Relaxed structures from a DFT study of an O vacancy near the interface of monoclinic HfO2(001) on amorphous SiO2

They can include metastable forms and reference structures, such as a clean host or a free molecule. Learned potentials proposed many of the starting structures, and made any amorphous part.

A reaction's end (FHHf50O177Si39), relaxed in r2SCAN:
268
Lattice="11.4649 0 0 0.1224 11.5557 0 0 0 26.6217" pbc="T T T"
O 10.498 1.82 0.115
O 0.506 4.075 0.07
O 2.878 8.638 0.084
O 7.933 8.805 0.091
O 3.447 11.322 0.076
O 1.167 6.73 0.215
O 6.19 4.163 0.308
O 2.785 2.299 0.504
O 9.631 5.326 0.495
O 0.591 9.313 0.505
O 7.461 0.243 0.628
Hf 5.689 11.397 0.678
O 5.452 7.015 0.76
Hf 3.542 6.785 0.973
Hf 9.997 9.018 0.972
Hf 0.788 2.24 1.227
Hf 7.788 4.494 1.257
Hf 9.131 0.785 1.408
Hf 4.749 3.197 1.381
Hf 2.414 10.103 1.54
Hf 0.132 5.588 1.586
Hf 6.828 7.985 1.675
O 1.198 0.317 1.767
O 8.329 2.689 1.818
O 3.632 4.9 1.757
O 5.869 9.73 1.887
O 10.636 7.361 2
O 5.489 1.456 2.364
O 10.143 10.694 2.401
O 0.925 3.783 2.549
O 7.759 6.175 2.47
O 3.302 8.367 2.566
O 10.829 1.756 2.745
O 8.62 8.68 2.72
O 6.311 4.029 2.831
O 1.695 6.282 2.815
O 3.872 10.979 2.765
O 3.559 2.864 3.224
O 10.324 5.123 3.223
O 8.156 0.568 3.29
O 1.261 9.747 3.268
O 5.898 7.592 3.498
Hf 0.234 0.015 3.655
Hf 7.165 2.307 3.695
Hf 2.642 4.629 3.698
Hf 9.508 6.988 3.714
Hf 4.855 9.368 3.745
Hf 3.994 1.067 4.022
Hf 1.79 7.947 4.13
Hf 8.687 10.313 4.1
Hf 10.877 3.367 4.159
Hf 6.335 5.702 4.179
O 1.956 0.806 4.402
O 8.873 3.054 4.515
O 4.339 5.405 4.482
O 6.673 10.045 4.46
O 11.244 7.571 4.565
O 5.886 1.334 5.037
O 10.569 10.57 5.048
O 1.329 3.658 5.1
O 8.241 5.95 5.121
O 3.668 8.27 5.157
O 11.171 1.491 5.335
O 4.393 10.749 5.341
O 6.624 3.806 5.395
O 2.084 6.104 5.419
O 8.971 8.41 5.375
O 3.618 2.076 5.898
O 1.385 8.998 5.915
O 8.302 11.326 5.926
O 10.521 4.412 5.96
O 5.979 6.621 6.056
Hf 1.614 1.768 6.282
Hf 10.875 8.648 6.344
Hf 6.302 10.989 6.295
Hf 8.502 4.085 6.356
Hf 3.949 6.389 6.382
Hf 9.927 0.444 6.71
Hf 5.337 2.776 6.717
Hf 3.132 9.68 6.74
Hf 0.795 5.094 6.79
Hf 7.724 7.372 6.794
O 2.165 11.475 7.035
O 9.004 2.27 7.141
O 4.4 4.569 7.147
O 6.752 9.157 7.109
O 11.345 6.89 7.241
O 10.91 10.308 7.647
O 6.242 1.082 7.66
O 1.679 3.388 7.707
O 8.603 5.686 7.775
O 4.035 7.992 7.767
O 0.128 1.326 7.935
O 4.813 10.555 7.925
O 7.047 3.66 8.006
O 2.475 5.955 8.05
O 9.379 8.228 8.038
O 8.851 0.113 8.52
O 4.302 2.466 8.534
O 2.03 9.329 8.499
O 11.18 4.747 8.63
O 6.69 7.066 8.689
Hf 7.949 1.91 8.915
Hf 5.7 8.845 8.945
Hf 1.122 11.149 8.871
Hf 3.362 4.251 8.981
Hf 10.263 6.558 9.083
Hf 4.752 0.636 9.284
Hf 0.192 2.929 9.366
Hf 7.132 5.242 9.444
Hf 9.414 9.866 9.363
Hf 2.52 7.599 9.463
O 2.756 0.275 9.659
O 7.433 9.552 9.753
O 9.672 2.465 9.893
O 5.128 4.924 9.891
O 0.556 7.156 9.931
O 11.293 10.155 10.212
O 6.634 0.881 10.261
O 2.056 3.218 10.29
O 8.997 5.413 10.404
O 4.46 7.778 10.392
O 0.501 1.024 10.494
O 7.368 3.338 10.544
O 5.185 10.282 10.501
O 2.865 5.649 10.648
O 9.716 7.964 10.742
O 4.37 1.693 11.057
O 2.139 8.925 11.097
O 9.014 11.022 11.132
O 11.296 3.902 11.269
Hf 2.361 1.276 11.492
O 6.745 6.179 11.547
Hf 9.258 3.687 11.6
Hf 7.114 10.51 11.611
Hf 4.737 5.976 11.656
Hf 0.123 8.351 11.708
Hf 10.671 0.063 11.826
Hf 6.171 2.253 11.803
Hf 3.886 9.54 11.881
Hf 1.596 4.647 12.033
Hf 8.422 7.081 12.45
O 7.616 8.837 12.438
O 3.117 11.232 12.365
O 5.048 3.897 12.551
O 1.471 6.974 12.552
O 11.06 9.953 12.742
O 2.584 2.963 12.825
O 7.244 0.736 12.884
O 9.69 1.682 12.857
O 0.834 0.853 13.017
O 7.667 3.134 13.048
O 4.034 7.801 12.995
O 9.418 5 13.102
O 5.523 10.537 13.068
O 10.487 7.169 13.217
O 3.302 5.499 13.291
O 4.764 1.595 13.626
Si 4.022 3.11 13.569
Si 2.721 6.998 13.578
Si 8.281 1.763 13.671
O 0.534 4.87 13.658
Si 10.646 5.669 13.946
Si 5.065 0.043 14.241
O 1.614 10.063 14.252
Si 0.897 0.052 14.417
O 8.004 6.891 14.417
H 11.024 0.083 14.986
O 2.272 7.606 15.017
F 9.436 10.368 15.004
O 3.859 3.53 15.077
O 4.063 10.879 15.134
O 8.203 1.781 15.298
O 6.176 0.315 15.366
O 10.505 5.489 15.547
Si 1.537 8.989 15.465
O 1.847 0.696 15.586
O 11.444 8.745 15.773
Si 7.999 7.174 15.989
Si 6.881 1.458 16.24
Si 10.064 9.484 16.162
Si 2.994 11.193 16.292
O 5.966 2.8 16.465
Si 4.553 3.629 16.52
O 6.523 7.571 16.477
O 8.953 8.4 16.456
O 2.278 9.775 16.69
O 4.643 5.218 16.799
O 8.528 5.993 17.001
Si 10.091 5.577 17.106
O 10.322 10.429 17.434
O 3.511 0.345 17.583
O 3.502 2.998 17.565
O 7.171 0.788 17.683
O 4.351 7.791 17.678
O 11.177 6.621 17.758
Si 5.911 8.283 17.78
O 6.31 9.849 17.761
O 2.357 6.06 17.919
Si 3.963 6.216 17.896
O 10.168 4.294 18.13
Si 3.095 1.69 18.404
Si 7.006 11.038 18.633
O 1.515 1.644 18.728
Si 0.994 6.387 18.734
Si 10.068 10.604 19.023
O 6.452 7.698 19.205
O 4.67 5.742 19.281
O 8.458 10.648 19.264
O 10.726 0.383 19.475
O 1.266 7.702 19.605
O 3.985 1.719 19.736
Si 10.727 4.258 19.68
O 0.614 5.154 19.71
O 5.933 11.322 19.808
Si 0.422 1.414 19.912
O 10.731 9.392 19.873
Si 5.939 6.409 20.036
O 11.109 2.788 20.186
O 7.179 5.395 20.232
O 1.825 10.079 20.45
Si 0.693 8.909 20.482
Si 4.843 0.727 20.671
O 9.659 4.847 20.746
O 1.229 0.929 21.246
Si 8.213 5.005 21.422
O 5.869 1.642 21.507
O 5.37 6.782 21.51
O 3.846 11.461 21.544
Si 2.242 11.161 21.597
O 5.162 4.13 21.997
O 0.502 8.468 22.035
O 7.705 3.586 22.077
Si 6.228 2.957 22.351
O 8.218 6.199 22.549
Si 4.992 5.639 22.588
O 1.771 10.528 23.034
O 3.513 5.779 23.152
Si 0.75 9.291 23.408
O 6.006 5.781 23.841
O 6.074 2.444 23.89
Si 7.387 6.591 23.909
O 10.798 9.811 23.96
O 7.086 8.148 24.218
O 10.113 0.688 24.333
O 11.171 2.989 24.433
O 1.74 4.551 24.409
O 8.286 10.373 24.486
O 3.546 1.43 24.585
Si 3.221 5.125 24.61
O 1.326 8.347 24.587
O 10.778 5.536 24.749
Si 9.807 10.748 24.802
Si 4.836 2.41 24.907
O 4.193 3.879 24.987
Si 0.327 4.337 25.078
Si 11.076 1.603 25.208
O 8.202 6.022 25.189
Si 7.266 9.38 25.276
O 1.126 1.078 25.645
O 3.427 6.196 25.74
Si 9.707 6.233 25.737
O 5.947 10.186 25.712
Si 2.757 1.095 25.967
O 10.152 7.743 25.988
Si 1.377 8.206 26.191
O 5.245 1.815 26.376
O 9.967 10.757 26.422

A reaction's end (FHHf50O177Si39), relaxed in HSE06:
268
Lattice="11.4649 0 0 0.1224 11.5557 0 0 0 26.6217" pbc="T T T"
O 10.502 1.84 0.119
O 0.532 4.089 0.066
O 2.899 8.647 0.141
O 7.948 8.833 0.111
O 3.463 11.332 0.106
O 1.188 6.745 0.236
O 6.171 4.151 0.305
O 2.797 2.306 0.517
O 9.642 5.314 0.526
O 0.605 9.319 0.546
O 7.475 0.259 0.63
Hf 5.708 11.413 0.661
O 5.453 7.012 0.807
Hf 3.541 6.78 0.998
Hf 10.008 9.025 0.987
Hf 0.794 2.243 1.23
Hf 7.764 4.501 1.252
Hf 9.137 0.802 1.422
Hf 4.737 3.194 1.378
Hf 0.133 5.596 1.595
Hf 2.421 10.114 1.582
Hf 6.824 8.011 1.688
O 1.211 0.331 1.799
O 8.316 2.696 1.815
O 3.625 4.891 1.774
O 5.847 9.748 1.889
O 10.637 7.366 2.019
O 5.481 1.46 2.352
O 10.137 10.704 2.419
O 0.916 3.788 2.55
O 7.753 6.183 2.467
O 3.295 8.371 2.607
O 10.83 1.759 2.742
O 8.623 8.686 2.733
O 6.309 4.036 2.82
O 1.7 6.284 2.819
O 3.859 10.973 2.816
O 3.554 2.856 3.236
O 10.338 5.135 3.238
O 8.159 0.576 3.304
O 1.252 9.752 3.288
O 5.911 7.608 3.515
Hf 0.217 0.013 3.666
Hf 7.147 2.308 3.684
Hf 2.634 4.624 3.698
Hf 9.502 6.985 3.72
Hf 4.846 9.364 3.769
Hf 3.975 1.065 4.044
Hf 1.779 7.945 4.147
Hf 8.671 10.316 4.118
Hf 10.866 3.365 4.158
Hf 6.325 5.703 4.174
O 1.941 0.793 4.431
O 8.857 3.072 4.49
O 4.328 5.42 4.474
O 6.662 10.058 4.467
O 11.234 7.574 4.583
O 5.867 1.331 5.037
O 1.313 3.652 5.102
O 8.221 5.949 5.115
O 10.555 10.569 5.075
O 3.653 8.266 5.185
O 11.151 1.481 5.332
O 6.602 3.789 5.371
O 2.075 6.097 5.407
O 8.964 8.403 5.39
O 4.387 10.731 5.378
O 3.6 2.049 5.915
O 1.372 9 5.93
O 10.504 4.396 5.958
O 8.289 11.289 5.958
O 5.968 6.595 6.063
Hf 1.594 1.75 6.287
Hf 8.482 4.073 6.329
Hf 6.288 10.974 6.314
Hf 3.939 6.378 6.372
Hf 10.863 8.65 6.355
Hf 9.909 0.438 6.731
Hf 5.326 2.756 6.714
Hf 0.777 5.097 6.774
Hf 7.703 7.374 6.798
Hf 3.11 9.674 6.772
O 8.941 2.231 7.089
O 4.347 4.527 7.111
O 6.71 9.141 7.113
O 2.151 11.466 7.08
O 11.339 6.898 7.247
O 6.208 1.059 7.661
O 1.647 3.383 7.703
O 10.89 10.289 7.697
O 8.582 5.676 7.751
O 4.01 7.973 7.786
O 0.107 1.31 7.915
O 7.022 3.646 7.958
O 2.459 5.942 8.018
O 4.789 10.527 7.976
O 9.363 8.215 8.071
O 1.999 9.307 8.527
O 8.876 0.12 8.579
O 4.287 2.43 8.56
O 11.178 4.77 8.594
O 6.688 7.074 8.681
Hf 7.899 1.9 8.886
Hf 3.329 4.218 8.938
Hf 1.067 11.123 8.891
Hf 5.681 8.831 8.972
Hf 10.252 6.548 9.077
Hf 4.703 0.6 9.325
Hf 0.128 2.934 9.33
Hf 7.134 5.23 9.394
Hf 2.533 7.56 9.444
Hf 9.402 9.851 9.419
O 2.689 0.231 9.718
O 7.399 9.588 9.741
O 9.61 2.575 9.76
O 5.112 4.935 9.77
O 0.551 7.128 9.985
O 6.603 0.859 10.245
O 2.026 3.148 10.283
O 11.294 10.131 10.322
O 8.972 5.476 10.358
O 4.441 7.75 10.397
O 0.381 1.047 10.466
O 7.329 3.342 10.504
O 2.844 5.586 10.586
O 5.116 10.21 10.595
O 9.746 7.988 10.801
O 4.319 1.539 11.123
O 2.172 8.821 11.113
O 11.259 3.933 11.183
O 9.022 10.868 11.226
Hf 2.276 1.315 11.453
O 6.75 6.128 11.476
Hf 9.191 3.668 11.569
Hf 4.763 5.887 11.562
Hf 7.05 10.469 11.639
Hf 0.201 8.255 11.72
Hf 6.185 2.209 11.819
Hf 10.629 0.112 11.898
Hf 1.54 4.596 11.981
Hf 3.874 9.367 12.018
O 5.089 3.902 12.398
Hf 8.411 7.043 12.383
O 7.457 8.753 12.399
O 9.726 1.884 12.524
O 2.82 11.079 12.468
O 1.541 6.822 12.557
O 7.196 0.663 12.821
O 2.588 2.928 12.801
O 0.824 0.799 12.943
O 0.164 10.051 12.891
O 7.713 2.972 13.008
O 9.358 5.046 13.025
O 4.126 7.534 12.955
O 5.362 10.579 13.125
O 3.327 5.255 13.196
O 10.539 7.149 13.194
Si 4.028 3.271 13.492
Si 1.512 10.863 13.544
Si 8.43 1.532 13.596
O 4.862 1.744 13.586
O 0.464 4.786 13.605
Si 2.808 6.75 13.569
F 9.327 0.057 13.8
Si 10.606 5.623 13.912
O 2.264 9.283 13.9
Si 5.072 0.207 14.231
O 8.024 6.879 14.346
O 3.997 3.646 15.019
O 2.482 7.087 15.111
O 1.431 11.296 15.146
O 3.903 11.45 15.1
O 8.235 1.789 15.23
O 6.218 0.284 15.343
Si 1.902 8.589 15.361
H 10.514 10.78 15.428
O 10.435 5.387 15.503
O 0.331 8.585 15.655
Si 8.175 7.446 15.833
O 9.159 8.731 15.793
Si 10.522 9.513 16.115
Si 2.728 11.043 16.091
Si 6.963 1.44 16.19
O 6.733 7.844 16.416
O 6.012 2.746 16.462
Si 4.617 3.574 16.491
O 2.704 9.458 16.461
O 4.746 5.117 16.928
O 8.753 6.453 17.006
Si 10.151 5.659 17.071
O 2.737 0.3 17.443
O 3.468 2.868 17.367
O 7.255 0.777 17.644
O 11.392 6.545 17.633
O 4.514 7.706 17.625
O 10.637 9.813 17.696
Si 6.017 8.327 17.762
O 6.268 9.919 17.825
Si 4.087 6.174 17.965
O 2.489 6.04 18.064
O 10.04 4.423 18.151
Si 2.903 1.673 18.265
Si 7.091 11.063 18.632
O 1.428 1.992 18.8
Si 1.062 6.32 18.763
Si 10.173 10.462 19.087
O 6.555 7.738 19.188
O 8.556 10.6 19.166
O 10.805 0.325 19.283
O 3.977 1.477 19.429
O 4.772 5.787 19.375
Si 10.653 4.26 19.675
O 0.599 5.064 19.674
O 1.168 7.64 19.664
Si 0.337 1.45 19.867
O 6.102 11.376 19.879
Si 6.031 6.502 20.083
O 10.88 2.739 20.154
O 10.723 9.452 20.23
O 7.256 5.484 20.288
O 1.871 9.995 20.476
Si 4.832 0.731 20.561
Si 0.718 8.85 20.598
O 9.692 4.882 20.818
O 1.171 0.888 21.157
O 5.7 1.816 21.364
Si 8.242 5.023 21.481
O 3.829 11.509 21.47
O 5.453 6.904 21.552
Si 2.233 11.163 21.55
O 5.163 4.263 21.994
O 7.672 3.598 22.065
O 0.639 8.385 22.147
Si 6.163 3.027 22.295
Si 5.013 5.758 22.605
O 8.258 6.178 22.642
O 1.779 10.577 23.016
O 3.53 5.89 23.166
Si 0.812 9.317 23.449
O 6.002 2.433 23.805
O 6.001 5.846 23.882
Si 7.404 6.606 23.967
O 10.842 9.819 23.975
O 7.139 8.169 24.242
O 10.149 0.696 24.344
O 11.234 2.987 24.433
O 1.726 4.651 24.381
O 8.326 10.389 24.495
O 3.511 1.428 24.587
Si 3.224 5.174 24.593
O 1.394 8.418 24.65
O 10.742 5.515 24.768
Si 9.847 10.755 24.811
Si 4.801 2.417 24.865
O 4.16 3.886 24.919
Si 0.342 4.357 25.078
Si 11.099 1.615 25.223
O 8.179 6.031 25.271
Si 7.303 9.406 25.288
O 1.134 1.084 25.7
O 5.978 10.203 25.703
O 3.449 6.185 25.772
Si 9.704 6.225 25.774
Si 2.772 1.098 25.991
O 10.159 7.729 26.022
Si 1.403 8.227 26.238
O 5.227 1.826 26.336
O 9.994 10.762 26.431

A reaction's end (FHHf50O177Si39), relaxed in HSE06:
268
Lattice="11.4649 0 0 0.1224 11.5557 0 0 0 26.6217" pbc="T T T"
O 10.505 1.829 0.117
O 0.518 4.085 0.066
O 2.882 8.648 0.099
O 7.939 8.816 0.093
O 3.459 11.333 0.094
O 1.179 6.744 0.221
O 6.182 4.158 0.323
O 2.791 2.307 0.512
O 9.624 5.32 0.499
O 0.594 9.316 0.512
O 7.467 0.258 0.624
Hf 5.703 11.405 0.665
O 5.447 7.026 0.768
Hf 3.539 6.788 0.969
Hf 10.001 9.02 0.971
Hf 0.792 2.242 1.227
Hf 7.776 4.493 1.268
Hf 9.131 0.795 1.415
Hf 4.74 3.197 1.392
Hf 0.125 5.597 1.587
Hf 2.412 10.107 1.556
Hf 6.819 7.998 1.677
O 1.205 0.326 1.783
O 8.322 2.689 1.829
O 3.63 4.905 1.771
O 5.857 9.742 1.891
O 10.627 7.361 2.008
O 5.477 1.456 2.368
O 10.132 10.698 2.401
O 0.909 3.788 2.548
O 7.746 6.178 2.472
O 3.287 8.366 2.577
O 10.828 1.755 2.739
O 8.616 8.678 2.721
O 6.31 4.024 2.839
O 1.683 6.277 2.82
O 3.856 10.967 2.8
O 3.542 2.855 3.224
O 10.316 5.123 3.221
O 8.147 0.564 3.292
O 1.246 9.744 3.265
O 5.888 7.589 3.495
Hf 0.218 0.009 3.653
Hf 7.149 2.297 3.7
Hf 2.628 4.623 3.696
Hf 9.493 6.981 3.715
Hf 4.842 9.358 3.756
Hf 3.977 1.062 4.037
Hf 1.773 7.944 4.133
Hf 8.666 10.308 4.104
Hf 10.859 3.363 4.158
Hf 6.318 5.698 4.184
O 1.942 0.788 4.422
O 8.857 3.052 4.516
O 4.324 5.395 4.492
O 6.658 10.032 4.474
O 11.229 7.567 4.571
O 5.865 1.325 5.047
O 10.545 10.568 5.046
O 1.307 3.652 5.1
O 8.218 5.943 5.123
O 3.647 8.261 5.166
O 11.154 1.479 5.321
O 6.607 3.787 5.399
O 2.071 6.093 5.415
O 8.958 8.397 5.378
O 4.39 10.73 5.367
O 3.6 2.071 5.897
O 1.368 9.004 5.909
O 8.282 11.307 5.931
O 10.503 4.4 5.958
O 5.96 6.607 6.058
Hf 1.596 1.758 6.276
Hf 10.858 8.643 6.341
Hf 6.291 10.961 6.316
Hf 8.483 4.074 6.352
Hf 3.934 6.373 6.38
Hf 9.906 0.439 6.707
Hf 5.322 2.751 6.729
Hf 0.775 5.095 6.786
Hf 7.699 7.366 6.807
Hf 3.114 9.668 6.753
O 8.968 2.25 7.134
O 6.719 9.136 7.133
O 2.177 11.478 7.069
O 4.379 4.542 7.151
O 11.325 6.887 7.243
O 10.887 10.303 7.64
O 6.213 1.055 7.675
O 1.651 3.383 7.707
O 8.576 5.673 7.777
O 4.008 7.98 7.771
O 0.11 1.316 7.897
O 7.025 3.635 8
O 2.465 5.941 8.036
O 9.358 8.216 8.042
O 4.794 10.521 7.968
O 8.836 0.098 8.527
O 1.999 9.305 8.494
O 4.264 2.414 8.551
O 11.163 4.749 8.616
O 6.67 7.046 8.693
Hf 7.909 1.883 8.906
Hf 1.084 11.123 8.855
Hf 3.343 4.226 8.961
Hf 5.652 8.807 8.987
Hf 10.245 6.549 9.079
Hf 4.717 0.585 9.32
Hf 0.146 2.92 9.336
Hf 7.112 5.217 9.444
Hf 9.375 9.849 9.377
Hf 2.509 7.581 9.461
O 2.724 0.182 9.749
O 7.378 9.552 9.764
O 9.641 2.477 9.851
O 5.108 4.88 9.871
O 0.546 7.144 9.936
O 11.259 10.144 10.196
O 6.597 0.835 10.271
O 2.034 3.17 10.285
O 0.442 1.019 10.416
O 8.977 5.398 10.398
O 4.426 7.689 10.375
O 7.349 3.292 10.535
O 2.832 5.595 10.618
O 5.088 10.204 10.595
O 9.707 7.947 10.737
O 4.34 1.6 11.105
O 2.14 8.938 11.096
O 11.288 3.874 11.245
O 8.995 10.96 11.159
Hf 2.293 1.347 11.418
O 6.726 6.138 11.512
Hf 9.248 3.654 11.583
Hf 4.716 5.948 11.615
Hf 7.081 10.467 11.627
Hf 0.126 8.307 11.709
Hf 10.667 0.044 11.817
Hf 6.163 2.21 11.82
Hf 1.585 4.624 12.039
Hf 3.763 9.57 12.059
Hf 8.401 7.034 12.42
O 7.588 8.791 12.439
O 5.043 3.832 12.527
O 1.487 6.936 12.546
O 11.189 9.945 12.718
O 2.965 11.335 12.651
O 9.68 1.691 12.805
O 2.59 2.945 12.828
O 7.262 0.716 12.9
O 0.806 0.883 12.873
O 7.659 3.114 13.028
O 4.034 7.749 12.978
O 9.407 4.977 13.075
O 5.505 10.57 13.066
O 3.311 5.444 13.236
O 10.474 7.136 13.189
Si 4.031 3.068 13.572
O 0.514 4.852 13.646
Si 2.737 6.926 13.58
O 4.79 1.565 13.683
Si 8.3 1.764 13.665
Si 10.624 5.643 13.929
O 2.104 9.628 13.941
Si 1.63 11.338 13.91
Si 5.166 0.029 14.305
O 7.97 6.82 14.373
H 0.43 11.072 14.711
F 9.774 10.783 15.03
O 3.925 3.571 15.057
O 2.31 7.384 15.078
O 2.27 0.578 15.164
O 8.282 1.853 15.291
Si 1.663 8.869 15.327
O 4.372 10.678 15.281
O 6.313 0.368 15.362
O 10.473 5.455 15.525
O 11.538 8.776 15.538
Si 8.062 7.323 15.885
O 8.981 8.643 15.994
Si 10.232 9.611 15.996
Si 6.977 1.519 16.249
Si 3.126 11.123 16.192
O 6.608 7.702 16.445
O 6.039 2.84 16.458
Si 4.616 3.647 16.5
O 2.293 9.761 16.528
O 4.709 5.228 16.802
O 8.665 6.308 17.023
Si 10.145 5.674 17.087
O 10.478 10.273 17.434
O 3.434 0.323 17.535
O 3.567 2.979 17.518
O 7.239 0.843 17.695
O 11.32 6.645 17.676
O 4.428 7.802 17.665
Si 5.974 8.333 17.772
O 6.342 9.905 17.786
Si 4.046 6.231 17.898
O 2.449 6.059 17.965
O 10.124 4.41 18.133
Si 3.112 1.686 18.349
Si 7.078 11.081 18.631
O 1.539 1.721 18.685
Si 1.066 6.389 18.727
Si 10.152 10.571 18.983
O 6.514 7.733 19.192
O 8.543 10.653 19.195
O 4.76 5.763 19.275
O 10.793 0.376 19.38
O 1.297 7.692 19.625
O 4.018 1.68 19.667
Si 10.725 4.287 19.66
O 0.624 5.16 19.68
Si 0.445 1.436 19.848
O 6.035 11.366 19.833
O 10.774 9.403 19.917
Si 6.004 6.454 20.035
O 11.089 2.791 20.105
O 7.241 5.444 20.247
O 1.872 10.066 20.448
Si 0.737 8.903 20.499
Si 4.876 0.741 20.648
O 9.698 4.845 20.779
O 1.252 0.936 21.178
Si 8.249 5.021 21.442
O 5.853 1.694 21.494
O 5.405 6.823 21.5
O 3.871 11.48 21.516
Si 2.266 11.179 21.567
O 5.18 4.176 21.988
O 7.711 3.609 22.084
O 0.551 8.472 22.052
Si 6.228 2.993 22.348
Si 5.011 5.683 22.574
O 8.255 6.21 22.572
O 1.781 10.568 23.01
O 3.532 5.816 23.142
Si 0.779 9.322 23.407
O 6.018 5.818 23.83
O 6.062 2.465 23.88
Si 7.405 6.61 23.913
O 10.821 9.832 23.952
O 7.113 8.165 24.216
O 10.132 0.7 24.341
O 11.209 2.989 24.433
O 1.736 4.603 24.39
O 8.307 10.382 24.484
O 3.543 1.437 24.593
Si 3.227 5.151 24.591
O 1.351 8.395 24.599
O 10.765 5.525 24.756
Si 9.825 10.757 24.8
Si 4.828 2.425 24.9
O 4.179 3.889 24.96
Si 0.34 4.348 25.076
Si 11.092 1.611 25.216
O 8.198 6.034 25.201
Si 7.286 9.394 25.275
O 1.137 1.088 25.673
O 3.434 6.201 25.738
Si 9.704 6.227 25.745
O 5.967 10.195 25.705
Si 2.773 1.103 25.982
O 10.158 7.731 26.002
Si 1.385 8.22 26.198
O 5.234 1.827 26.37
O 9.977 10.758 26.418
